Relaxed point defects in CsAuTe (Pmma)

Each is one defect in a periodic cell, named by the atoms that it adds and removes. Nearby atoms may have rearranged, and its site needn't be the most stable one. Unless it was free, the lattice is the bulk crystal's, which may come from another functional.

One interstitial Te atom (Au16Cs16Te17, charge -2), loosely relaxed in r2SCAN:
49
Lattice="0 10.7992 -7.3073 0 10.7992 7.3073 12.4703 0 -7.3073" pbc="T T T"
Cs 7.922 8.078 -9.838
Te 11.031 16.257 -9.461
Te 10.911 5.461 -9.364
Te 10.893 10.748 -9.356
Te 4.712 11.006 -9.248
Cs 7.759 13.485 -9.142
Au 9.388 16.33 -7.444
Au 6.408 5.811 -7.327
Au 6.467 10.337 -7.333
Au 3.061 10.912 -7.255
Au 9.411 5.177 -7.196
Au 12.428 5.374 -7.235
Au 12.419 10.843 -7.233
Au 9.41 11.017 -7.173
Te 7.548 8.07 -6.375
Te 7.754 16.334 -5.417
Cs 4.73 13.517 -5.315
Cs 10.943 18.89 -5.285
Te 7.888 4.484 -5.177
Cs 11.016 8.107 -5.218
Cs 10.961 2.521 -5.134
Cs 4.234 8.13 -5.143
Te 1.486 10.822 -5.147
Te 7.925 11.651 -5.107
Cs 10.961 13.705 -5.142
Cs 7.731 8.112 -2.516
Te 4.506 5.46 -2.169
Cs 1.519 2.723 -2.101
Cs 1.425 8.107 -2.055
Te 4.505 10.761 -2.145
Te 10.998 10.768 -2.147
Cs 1.538 13.493 -2.108
Cs 1.732 18.918 -2.079
Te 4.71 16.049 -2.025
Cs 7.725 13.514 -1.822
Au 6.114 5.555 -0.124
Au 6.112 10.645 -0.101
Au 9.374 10.678 -0.113
Au 3.029 5.426 -0.006
Au 3.013 10.784 0.006
Au 3.127 16.114 0.028
Au 0.085 16.248 -0.041
Au 0.042 21.556 -0.03
Te 7.747 10.647 1.921
Cs 4.691 13.451 2.042
Te 1.542 16.169 2.133
Te 1.553 5.37 2.151
Cs 4.616 8.099 2.167
Te 1.536 10.836 2.162

One interstitial Te atom (Au16Cs16Te17, charge -1, atomic moments summing to 0.6 μB), relaxed in r2SCAN:
49
Lattice="0 10.7992 -7.3073 0 10.7992 7.3073 12.4703 0 -7.3073" pbc="T T T"
Cs 7.928 8.092 -9.818
Te 10.992 16.236 -9.473
Te 10.934 5.448 -9.39
Te 10.933 10.768 -9.391
Te 4.734 10.825 -9.25
Cs 7.744 13.453 -9.205
Au 9.386 16.266 -7.424
Au 12.458 5.37 -7.26
Au 12.458 10.845 -7.261
Au 3.057 10.854 -7.267
Au 9.434 5.219 -7.241
Au 6.368 5.7 -7.234
Au 6.417 10.486 -7.221
Au 9.445 10.982 -7.232
Te 7.483 8.079 -6.286
Te 7.764 16.258 -5.384
Cs 4.703 13.505 -5.285
Cs 10.945 18.89 -5.325
Te 7.881 4.697 -5.195
Cs 11.019 8.104 -5.206
Te 1.468 10.859 -5.173
Te 7.918 11.459 -5.154
Cs 10.962 13.649 -5.157
Cs 10.958 2.575 -5.148
Cs 4.162 8.123 -5.075
Cs 7.738 8.1 -2.413
Te 4.539 5.413 -2.167
Te 10.966 10.778 -2.164
Cs 1.541 2.692 -2.103
Te 4.547 10.792 -2.142
Cs 1.565 13.518 -2.109
Cs 1.661 18.911 -2.109
Cs 1.439 8.105 -2.037
Te 4.735 16.209 -2.006
Cs 7.728 13.548 -1.887
Au 6.125 5.479 -0.099
Au 6.136 10.717 -0.077
Au 9.378 10.738 -0.098
Au 0.052 16.213 -0.056
Au 3.049 5.4 -0.014
Au 3.045 10.803 0.001
Au 3.11 16.16 0.021
Te 7.768 10.733 1.952
Te 1.566 5.374 2.138
Cs 4.638 8.1 2.119
Te 1.553 10.829 2.147
Cs 4.673 13.468 2.057
Te 1.516 16.136 2.113
Au 0.018 10.794 7.259

One interstitial Cs atom (Au16Cs17Te16, charge +1), relaxed in r2SCAN:
49
Lattice="0 10.7992 -7.3073 0 10.7992 7.3073 12.4703 0 -7.3073" pbc="T T T"
Te 11.091 16.237 -9.476
Te 10.769 5.449 -9.309
Te 4.804 10.743 -9.309
Te 10.772 10.751 -9.309
Cs 7.79 13.504 -9.288
Au 0.142 10.819 -7.358
Au 9.504 16.159 -7.426
Au 12.382 5.383 -7.238
Au 3.181 10.823 -7.243
Au 12.384 10.821 -7.238
Au 9.399 5.162 -7.089
Cs 7.662 8.101 -7.1
Au 9.401 11.039 -7.089
Au 6.139 11.104 -7.076
Te 7.789 16.004 -5.485
Cs 11.121 18.902 -5.456
Te 1.573 10.862 -5.175
Cs 10.972 2.583 -5.081
Cs 11.066 8.1 -5.077
Cs 4.584 13.636 -5.063
Cs 10.972 13.617 -5.08
Te 7.779 5.075 -5.025
Cs 4.425 8.1 -5.037
Te 7.778 11.126 -5.027
Cs 7.872 18.9 -3.277
Te 4.484 5.43 -2.161
Te 4.484 10.776 -2.158
Te 11.089 10.769 -2.171
Cs 1.551 2.705 -2.058
Cs 1.34 8.103 -2.056
Cs 1.549 13.497 -2.059
Cs 1.751 18.9 -2.078
Cs 7.786 8.101 -2.006
Cs 7.789 13.498 -1.98
Te 4.803 16.26 -1.999
Au 6.073 5.35 -0.114
Au 9.504 10.843 -0.119
Au 6.075 10.85 -0.112
Au 2.966 5.394 -0.037
Au 2.967 10.809 -0.034
Au 0.144 16.18 -0.048
Au 3.18 16.178 0.067
Au 6.14 15.898 0.233
Te 7.791 10.997 1.824
Cs 4.508 8.101 1.911
Te 1.518 5.365 2.136
Te 1.517 10.832 2.137
Te 1.574 16.145 2.136
Cs 4.587 13.364 2.245

One interstitial Au atom (Au17Cs16Te16, charge +1), relaxed in r2SCAN:
49
Lattice="0 10.7992 -7.3073 0 10.7992 7.3073 12.4703 0 -7.3073" pbc="T T T"
Cs 7.779 8.095 -9.504
Te 10.936 5.401 -9.399
Te 4.634 10.801 -9.407
Te 10.931 10.799 -9.391
Cs 7.784 13.482 -9.375
Te 10.894 16.191 -9.42
Au 9.363 5.442 -7.336
Au 3.07 10.826 -7.309
Au 6.199 10.753 -7.339
Au 9.351 10.755 -7.335
Au 6.21 16.118 -7.287
Au 9.371 16.12 -7.293
Au 12.449 16.182 -7.324
Te 7.773 5.488 -5.256
Au 7.776 8.096 -5.302
Cs 10.973 2.712 -5.199
Te 7.773 10.703 -5.246
Te 1.509 10.833 -5.205
Cs 4.599 13.484 -5.199
Cs 10.975 13.48 -5.202
Te 7.794 16.087 -5.211
Cs 10.905 18.898 -5.234
Cs 4.301 8.097 -5.127
Cs 11.259 8.102 -5.128
Cs 1.549 2.703 -2.085
Te 4.681 5.393 -2.102
Te 4.683 10.804 -2.11
Te 10.892 10.805 -2.11
Cs 1.55 13.492 -2.086
Cs 7.786 13.517 -2.066
Te 4.628 16.196 -2.103
Cs 1.525 8.098 -2.035
Cs 1.574 18.9 -2.048
Cs 7.785 8.096 -1.744
Au 0.028 5.371 0.006
Au 3.124 5.39 -0.005
Au 0.033 10.825 0.005
Au 3.133 10.808 -0.009
Au 12.448 10.813 -0.014
Au 6.209 10.878 0.016
Au 9.367 10.876 0.015
Au 3.066 16.168 -0.003
Au 6.19 16.241 -0.034
Te 1.588 5.365 2.108
Cs 4.673 8.096 2.07
Te 1.597 10.829 2.105
Te 7.789 10.909 2.096
Cs 4.596 13.514 2.109
Te 1.507 16.162 2.102

Te in place of one Cs atom (Au16Cs15Te17, charge +1), relaxed in r2SCAN:
48
Lattice="0 10.7992 -7.3073 0 10.7992 7.3073 12.4703 0 -7.3073" pbc="T T T"
Te 10.901 5.544 -9.463
Te 4.681 10.805 -9.467
Cs 7.548 13.505 -9.453
Cs 7.745 8.13 -9.386
Te 10.91 11.113 -9.405
Te 10.967 15.89 -9.361
Te 12.377 13.479 -8.698
Au 6.406 5.412 -7.263
Au 9.415 5.415 -7.313
Au 3.147 10.752 -7.345
Au 6.181 10.844 -7.317
Au 9.368 10.922 -7.292
Au 9.328 16.056 -7.343
Au 12.417 10.79 -7.242
Cs 11.183 2.694 -5.368
Cs 4.747 8.082 -5.259
Te 1.558 10.65 -5.277
Te 7.774 10.803 -5.252
Te 7.729 16.175 -5.313
Cs 10.936 18.799 -5.299
Cs 10.873 8.08 -5.233
Te 7.942 5.338 -5.144
Cs 10.923 13.531 -5.01
Cs 4.283 13.473 -4.815
Te 4.619 5.381 -2.205
Te 10.91 10.606 -2.158
Cs 1.594 2.679 -2.06
Cs 7.685 8.065 -2.062
Cs 1.675 8.167 -2.116
Cs 7.834 13.469 -2.071
Cs 1.734 18.838 -2.138
Te 4.843 16.25 -2.044
Te 4.778 10.77 -1.868
Au 3.115 5.432 -0.056
Au 0.02 5.528 -0.084
Au 0.029 21.432 -0.085
Au 6.104 5.345 -0.044
Au 9.459 10.732 0.011
Au 0.159 16.158 -0.015
Au 3.202 16.181 -0.035
Au 3.033 10.807 0.052
Au 6.459 10.764 0.121
Cs 4.683 13.463 1.912
Te 1.551 5.518 2.031
Cs 4.718 8.134 2.027
Te 1.47 10.744 2.148
Te 1.653 16.223 2.085
Te 8.034 10.816 2.21

Te in place of one Cs atom (Au16Cs15Te17, charge -1), relaxed in r2SCAN:
48
Lattice="0 10.7992 -7.3073 0 10.7992 7.3073 12.4703 0 -7.3073" pbc="T T T"
Te 10.932 5.42 -9.46
Cs 7.757 8.055 -9.486
Te 4.703 10.801 -9.494
Te 10.872 10.413 -9.301
Cs 7.895 13.501 -9.339
Te 10.886 16.62 -9.163
Te 11.719 13.525 -8.694
Au 3.146 10.732 -7.389
Au 6.388 5.413 -7.279
Au 9.45 5.393 -7.304
Au 9.218 10.608 -7.296
Au 6.165 10.839 -7.327
Au 9.156 16.387 -7.234
Cs 4.718 8.042 -5.265
Cs 11.015 8.185 -5.343
Te 1.601 10.665 -5.282
Cs 11.085 18.736 -5.347
Te 7.939 5.368 -5.17
Te 7.679 10.846 -5.195
Te 7.605 16.114 -5.153
Cs 11.191 2.69 -5.116
Cs 10.775 13.51 -5.055
Cs 4.368 13.469 -4.88
Te 4.71 5.378 -2.203
Cs 7.75 8.129 -2.168
Te 10.959 10.75 -2.173
Cs 1.62 2.692 -2.139
Cs 1.638 8.178 -2.097
Te 4.81 16.243 -2.054
Cs 1.661 18.789 -2.11
Cs 7.842 13.473 -2.027
Te 4.794 10.749 -1.946
Au 3.161 5.44 -0.087
Au 0.053 5.457 -0.084
Au 0.075 11.147 -0.077
Au 0.192 15.796 -0.053
Au 0.068 21.512 -0.089
Au 6.139 5.333 -0.013
Au 3.079 10.846 0.005
Au 9.514 10.762 0.007
Au 3.196 16.134 -0.02
Au 6.458 10.755 0.064
Te 1.607 5.507 2.011
Cs 4.697 8.175 2.014
Cs 4.732 13.452 1.986
Te 1.523 10.863 2.107
Te 1.664 16.105 2.105
Te 8.025 10.787 2.156

Te in place of one Cs atom (Au16Cs15Te17, charge -2, atomic moments summing to 0.6 μB), loosely relaxed in r2SCAN:
48
Lattice="0 10.7992 -7.3073 0 10.7992 7.3073 12.4703 0 -7.3073" pbc="T T T"
Te 10.929 5.325 -9.458
Cs 7.726 8.004 -9.51
Te 4.73 10.81 -9.518
Cs 8.122 13.504 -9.276
Te 10.808 10.083 -9.232
Te 10.821 16.937 -9.113
Te 12.075 13.502 -8.659
Au 3.166 10.743 -7.414
Au 6.358 5.392 -7.27
Au 9.452 5.351 -7.297
Au 9.188 10.54 -7.258
Au 6.17 10.87 -7.338
Au 9.139 16.448 -7.203
Cs 4.709 8.055 -5.258
Cs 11.018 8.167 -5.332
Te 1.618 10.675 -5.309
Cs 11.072 18.778 -5.344
Te 7.924 5.365 -5.176
Te 7.64 10.901 -5.174
Cs 10.832 13.513 -5.151
Te 7.579 16.068 -5.137
Cs 11.226 2.676 -5.019
Cs 4.341 13.47 -4.857
Cs 1.625 2.693 -2.214
Te 4.721 5.363 -2.208
Cs 7.727 8.174 -2.2
Te 10.956 10.86 -2.182
Cs 1.614 8.156 -2.087
Cs 7.843 13.479 -2.056
Cs 1.631 18.811 -2.101
Te 4.758 10.761 -1.97
Te 4.766 16.209 -2.033
Au 0.051 5.4 -0.084
Au 3.163 5.424 -0.097
Au 0.104 11.117 -0.12
Au 0.192 15.829 -0.099
Au 6.147 5.305 -0.019
Au 3.066 10.793 0.005
Au 6.415 10.781 0.046
Au 9.502 10.82 -0.005
Au 3.14 16.184 -0.001
Te 1.612 5.488 2.006
Cs 4.689 8.151 2.02
Cs 4.645 13.466 1.955
Te 1.534 10.744 2.124
Te 7.991 10.787 2.131
Te 1.628 16.242 2.136
Au 0.068 10.772 7.205

Te in place of one Au atom (Au15Cs16Te17, charge +1), relaxed in r2SCAN:
48
Lattice="0 10.7992 -7.3073 0 10.7992 7.3073 12.4703 0 -7.3073" pbc="T T T"
Cs 7.892 8.017 -9.379
Te 10.979 10.83 -9.379
Te 5.198 10.863 -9.444
Cs 7.912 13.636 -9.401
Te 10.955 5.326 -9.332
Te 10.962 16.313 -9.316
Au 3.615 10.808 -7.414
Au 9.331 5.376 -7.294
Au 9.338 16.235 -7.278
Au 9.518 10.759 -7.203
Au 6.634 10.883 -7.234
Te 1.743 10.691 -5.668
Te 7.731 5.405 -5.23
Cs 11.033 7.944 -5.223
Cs 4.734 8.061 -5.189
Cs 4.693 13.516 -5.181
Cs 10.986 13.619 -5.248
Te 7.731 16.174 -5.224
Cs 10.815 18.754 -5.077
Cs 10.803 2.908 -5.015
Te 8.08 10.644 -4.997
Te 10.412 10.806 -2.541
Te 4.472 10.793 -2.211
Cs 7.637 13.684 -2.156
Te 4.595 5.333 -2.094
Cs 7.64 7.904 -2.122
Cs 1.539 8.048 -2.098
Cs 1.552 13.549 -2.065
Te 4.596 16.279 -2.099
Cs 1.536 2.559 -1.909
Cs 1.533 19.055 -1.882
Au 8.868 10.829 -0.389
Au 6.036 10.797 -0.13
Au 0.069 5.332 0.047
Au 3.088 5.359 0.039
Au 6.14 5.363 0.014
Au 3.074 10.788 0.02
Au 3.095 16.235 0.042
Au 6.149 16.227 0.002
Au 0.043 10.798 0.059
Te 11.694 10.884 0.127
Au 0.074 16.262 0.062
Te 7.675 10.805 1.929
Cs 4.631 8.065 2.147
Cs 4.634 13.529 2.144
Te 1.588 5.356 2.182
Te 1.585 10.789 2.179
Te 1.595 16.196 2.186

Te in place of one Au atom (Au15Cs16Te17, charge -1), relaxed in r2SCAN:
48
Lattice="0 10.7992 -7.3073 0 10.7992 7.3073 12.4703 0 -7.3073" pbc="T T T"
Te 4.597 10.8 -9.458
Te 10.917 5.423 -9.38
Cs 7.777 8.119 -9.409
Te 10.909 10.801 -9.41
Cs 7.778 13.481 -9.41
Te 10.919 16.176 -9.38
Au 6.175 10.8 -7.369
Au 9.347 5.393 -7.295
Au 9.318 10.8 -7.334
Au 12.446 10.799 -7.299
Au 9.348 16.208 -7.295
Au 3.188 10.798 -7.223
Te 7.723 10.8 -5.272
Cs 10.961 2.693 -5.161
Te 7.773 5.372 -5.21
Cs 4.694 8.092 -5.184
Cs 10.868 8.089 -5.235
Cs 4.693 13.507 -5.184
Cs 10.868 13.51 -5.234
Te 7.774 16.227 -5.211
Cs 10.961 18.906 -5.16
Te 1.856 10.8 -4.976
Te 10.462 10.801 -2.468
Cs 1.481 2.638 -2.085
Te 4.648 5.357 -2.095
Cs 1.59 8.118 -2.074
Cs 7.747 8.06 -2.087
Cs 1.59 13.482 -2.075
Cs 7.747 13.54 -2.089
Te 4.648 16.24 -2.095
Cs 1.483 18.961 -2.085
Te 4.722 10.8 -2.029
Au 9.367 10.8 -0.063
Au 0.016 5.426 0.017
Au 3.102 5.387 0.013
Au 6.201 5.39 0.008
Au 3.127 10.798 0.03
Au 6.343 10.8 0.018
Te 12.319 10.8 -0.019
Au 0.017 16.175 0.017
Au 3.102 16.213 0.013
Au 6.201 16.211 0.008
Te 1.563 5.431 2.125
Cs 4.683 8.139 2.097
Te 1.534 10.801 2.101
Te 7.878 10.802 2.128
Cs 4.681 13.461 2.099
Te 1.564 16.167 2.126

Cs in place of one Te atom (Au16Cs17Te15, charge +1), relaxed in r2SCAN:
48
Lattice="0 10.7992 -7.3073 0 10.7992 7.3073 12.4703 0 -7.3073" pbc="T T T"
Te 11.001 10.804 -9.618
Cs 7.892 13.514 -9.451
Te 10.893 5.397 -9.366
Cs 7.891 8.082 -9.445
Te 10.905 16.197 -9.345
Te 4.961 10.799 -9.246
Au 2.825 10.828 -7.713
Au 9.62 10.802 -7.372
Au 6.28 5.368 -7.284
Au 9.313 5.415 -7.286
Au 6.665 10.804 -7.314
Au 6.271 16.217 -7.293
Au 9.307 16.171 -7.282
Au 12.391 5.175 -7.226
Au 12.416 16.444 -7.221
Cs 10.708 2.539 -5.48
Cs 4.948 8.245 -5.473
Cs 4.887 13.335 -5.482
Cs 10.65 19.043 -5.472
Te 7.797 5.393 -5.156
Te 8.175 10.803 -5.19
Te 7.779 16.195 -5.16
Cs 11.008 8.034 -5.131
Cs 11.017 13.575 -5.148
Cs 1.568 10.584 -4.441
Cs 1.552 2.78 -2.274
Te 4.604 10.807 -2.31
Cs 1.551 18.859 -2.263
Te 4.687 5.399 -2.062
Cs 7.694 8.084 -2.142
Cs 7.692 13.514 -2.148
Te 10.601 10.798 -1.961
Te 4.68 16.199 -2.037
Cs 1.558 13.774 -1.769
Cs 1.558 7.812 -1.676
Au 0.065 10.806 -0.174
Au 3.06 10.805 -0.174
Au 5.969 10.799 -0.053
Au 8.923 10.804 -0.004
Au 3.192 5.177 0.081
Au 3.169 16.442 0.088
Te 1.558 10.805 1.977
Te 1.556 4.985 2.105
Te 7.419 10.804 2.125
Te 1.557 16.697 2.127
Cs 4.575 8.033 2.178
Cs 4.567 13.576 2.162
Au 0.252 10.827 6.902

Cs in place of one Te atom (Au16Cs17Te15, charge -1), loosely relaxed in r2SCAN:
48
Lattice="0 10.7992 -7.3073 0 10.7992 7.3073 12.4703 0 -7.3073" pbc="T T T"
Te 10.897 10.799 -9.68
Cs 7.826 8.134 -9.428
Cs 7.831 13.462 -9.429
Te 10.836 5.414 -9.349
Te 10.849 16.179 -9.324
Te 4.824 10.806 -9.234
Au 2.575 10.821 -7.803
Au 6.278 5.353 -7.276
Au 9.252 5.412 -7.27
Au 6.569 10.798 -7.325
Au 9.645 10.798 -7.338
Au 6.271 16.236 -7.274
Au 9.244 16.178 -7.264
Au 12.347 5.25 -7.209
Au 12.38 16.364 -7.203
Cs 4.981 8.206 -5.403
Cs 4.944 13.376 -5.42
Cs 10.736 2.706 -5.29
Cs 10.705 18.883 -5.288
Cs 10.936 8.059 -5.215
Te 8.086 10.797 -5.216
Cs 10.939 13.54 -5.226
Te 7.765 5.392 -5.109
Te 7.75 16.19 -5.105
Cs 1.533 10.691 -4.41
Te 4.592 10.797 -2.426
Te 10.754 10.799 -2.447
Cs 1.383 2.755 -2.204
Cs 1.386 18.873 -2.199
Te 4.734 5.377 -2.084
Te 4.728 16.221 -2.076
Cs 7.772 13.334 -1.959
Cs 7.774 8.26 -1.949
Cs 1.599 7.806 -1.669
Cs 1.6 13.787 -1.715
Au 0.062 10.802 -0.291
Au 3.021 10.801 -0.286
Au 12.462 10.824 -0.2
Au 5.804 10.801 0.026
Au 9.714 10.8 0.02
Au 3.258 5.212 0.083
Au 3.244 16.402 0.081
Te 7.761 10.799 1.753
Te 1.545 10.806 1.89
Te 1.579 5.103 2.077
Te 1.591 16.545 2.098
Cs 4.656 8.146 2.184
Cs 4.657 13.457 2.176

Au in place of one Te atom (Au17Cs16Te15, charge +1), loosely relaxed in r2SCAN:
48
Lattice="0 10.7992 -7.3073 0 10.7992 7.3073 12.4703 0 -7.3073" pbc="T T T"
Te 10.819 10.798 -9.597
Te 10.802 5.329 -9.512
Cs 7.768 8.075 -9.496
Cs 7.771 13.52 -9.494
Te 10.803 16.267 -9.509
Te 4.755 10.798 -9.293
Au 12.367 10.798 -7.485
Au 12.345 5.323 -7.403
Au 9.295 5.363 -7.373
Au 9.403 10.796 -7.377
Au 9.297 16.234 -7.368
Au 12.347 16.27 -7.399
Au 6.406 10.796 -7.263
Au 3.33 10.796 -7.141
Au 0.72 10.799 -6.563
Cs 10.882 2.707 -5.269
Cs 4.863 7.978 -5.3
Cs 10.913 8.031 -5.286
Cs 4.861 13.615 -5.303
Cs 10.914 13.561 -5.284
Cs 10.883 18.887 -5.267
Te 7.803 5.353 -5.223
Te 7.977 10.793 -5.168
Te 7.803 16.239 -5.221
Au 2.519 10.796 -4.577
Te 4.288 10.806 -2.486
Te 4.747 5.458 -2.163
Cs 1.438 7.92 -2.17
Cs 1.438 13.676 -2.172
Te 4.744 16.138 -2.162
Cs 1.608 2.69 -2.028
Cs 7.773 8.258 -1.971
Cs 7.772 13.335 -1.971
Cs 1.605 18.905 -2.022
Te 11.38 10.801 -1.164
Au 2.822 10.8 -0.267
Au 3.174 5.378 -0.084
Au 5.579 10.793 -0.065
Au 3.174 16.216 -0.081
Au 6.284 5.473 -0.047
Au 6.282 16.125 -0.047
Au 9.27 10.797 0.309
Te 1.519 5.294 1.929
Te 7.257 10.789 1.903
Te 1.52 16.294 1.934
Te 1.436 10.799 1.956
Cs 4.481 7.999 2.115
Cs 4.487 13.591 2.113

Au in place of one Te atom (Au17Cs16Te15, charge -1), relaxed in r2SCAN:
48
Lattice="0 10.7992 -7.3073 0 10.7992 7.3073 12.4703 0 -7.3073" pbc="T T T"
Te 10.917 5.419 -9.408
Cs 7.918 8.06 -9.393
Te 10.999 10.798 -9.399
Cs 7.916 13.535 -9.393
Te 10.918 16.174 -9.407
Te 5.015 10.798 -9.153
Au 2.836 10.797 -7.678
Au 9.387 5.343 -7.282
Au 6.168 5.438 -7.278
Au 6.167 16.155 -7.278
Au 9.387 16.25 -7.283
Au 6.642 10.8 -7.158
Au 9.549 10.802 -7.214
Cs 11.073 2.436 -5.425
Cs 4.509 8.372 -5.42
Cs 4.51 13.221 -5.422
Cs 11.074 19.159 -5.425
Te 7.779 5.393 -5.229
Te 7.779 16.198 -5.23
Cs 10.927 8.053 -5.114
Au 1.535 10.795 -5.086
Cs 10.93 13.543 -5.115
Te 8.095 10.798 -4.993
Cs 1.549 2.774 -2.187
Cs 1.551 8.188 -2.189
Cs 1.553 13.406 -2.187
Cs 1.548 18.822 -2.189
Te 4.655 5.422 -2.111
Cs 7.644 8.067 -2.084
Te 4.573 10.795 -2.068
Cs 7.646 13.531 -2.082
Te 4.653 16.171 -2.109
Te 10.545 10.799 -1.86
Au 0.024 5.402 -0.018
Au 3.089 5.403 -0.021
Au 0.051 10.797 0.049
Au 0.024 16.191 -0.016
Au 3.09 16.188 -0.018
Au 3.041 10.796 0.063
Au 6.024 10.795 0.114
Au 8.942 10.799 0.156
Te 1.559 5.311 2.097
Te 1.558 16.28 2.099
Cs 4.642 8.063 2.198
Te 1.538 10.792 2.212
Cs 4.641 13.533 2.199
Te 7.489 10.798 2.321
Au 0.255 10.796 6.919

One Au vacancy (Au31Cs32Te32, charge -1), relaxed in r2SCAN:
95
Lattice="-12.4703 -10.7992 0 12.4703 -10.7992 0 0 -10.7992 14.6146" pbc="T T T"
Au -3.098 -16.213 0.004
Au -9.318 -10.799 0.023
Au 3.111 -10.804 0.016
Au 6.225 -10.805 0.03
Au -6.235 -5.4 0.002
Au -3.097 -5.389 0.007
Au 0 -5.426 0.004
Au 6.234 -5.401 0.001
Cs -1.407 -19.093 1.901
Cs 11.062 -13.307 1.906
Te 1.625 -21.601 2.098
Cs 4.643 -18.94 2.098
Te -4.652 -16.221 2.091
Te 1.562 -16.182 2.104
Te 7.817 -16.183 2.093
Cs -7.826 -13.457 2.099
Cs -1.568 -13.504 2.097
Cs 4.694 -13.506 2.092
Te -4.657 -10.797 2.074
Te 1.555 -10.804 2.109
Te 7.801 -10.804 2.118
Cs -1.567 -8.097 2.099
Cs 4.695 -8.097 2.089
Te 1.564 -5.423 2.109
Te -1.567 -21.599 5.213
Cs -4.651 -18.901 5.177
Cs 1.564 -18.946 5.152
Te -7.809 -16.2 5.211
Te -1.568 -16.215 5.204
Te 4.663 -16.198 5.21
Cs -10.906 -13.452 5.153
Cs -4.691 -13.494 5.213
Cs 1.55 -13.503 5.224
Cs 7.82 -13.497 5.178
Te -7.798 -10.799 5.213
Te -1.572 -10.8 5.202
Te 4.666 -10.801 5.208
Cs -4.692 -8.106 5.213
Cs 1.55 -8.097 5.224
Te -1.566 -5.383 5.203
Au -3.12 -21.598 7.306
Au 0.001 -21.599 7.313
Au 3.119 -21.598 7.307
Au -9.356 -16.194 7.312
Au -6.235 -16.211 7.307
Au -3.115 -16.193 7.303
Au 0 -16.199 7.307
Au 3.115 -16.205 7.311
Au 6.235 -16.188 7.307
Au 9.356 -16.204 7.302
Au -6.235 -10.799 7.307
Au -3.118 -10.799 7.306
Au -0.001 -10.799 7.301
Au 3.12 -10.799 7.308
Au 6.235 -10.799 7.307
Au 0 -5.4 7.307
Te 1.566 -27.015 9.411
Cs -1.55 -24.302 9.39
Cs 4.693 -24.293 9.401
Te -4.665 -21.598 9.405
Te 1.573 -21.599 9.412
Te 7.798 -21.599 9.4
Cs -7.819 -18.901 9.436
Cs -1.55 -18.894 9.39
Cs 4.692 -18.904 9.401
Te -4.662 -16.2 9.404
Te 1.568 -16.183 9.41
Te 7.809 -16.198 9.403
Cs 4.65 -13.497 9.437
Te 1.568 -10.799 9.4
Cs 10.907 -18.946 9.461
Cs -1.563 -13.452 9.461
Te -1.564 -26.974 12.509
Cs -4.694 -24.303 12.523
Cs 1.568 -24.303 12.514
Te -7.796 -21.596 12.49
Te -1.554 -21.592 12.499
Te 4.66 -21.602 12.536
Cs -4.693 -18.891 12.522
Cs 1.569 -18.894 12.516
Cs 7.827 -18.94 12.515
Te -7.816 -16.215 12.525
Te -1.562 -16.218 12.513
Te 4.651 -16.177 12.525
Cs -4.641 -13.461 12.514
Te -1.624 -10.798 12.509
Cs -11.062 -19.092 12.711
Cs 1.406 -13.304 12.714
Au 0 -26.972 14.612
Au 3.098 -27.01 14.61
Au -6.223 -21.594 14.58
Au -3.108 -21.595 14.592
Au 0.001 -21.598 14.611
Au 9.323 -21.596 14.585
Au 3.096 -16.186 14.612
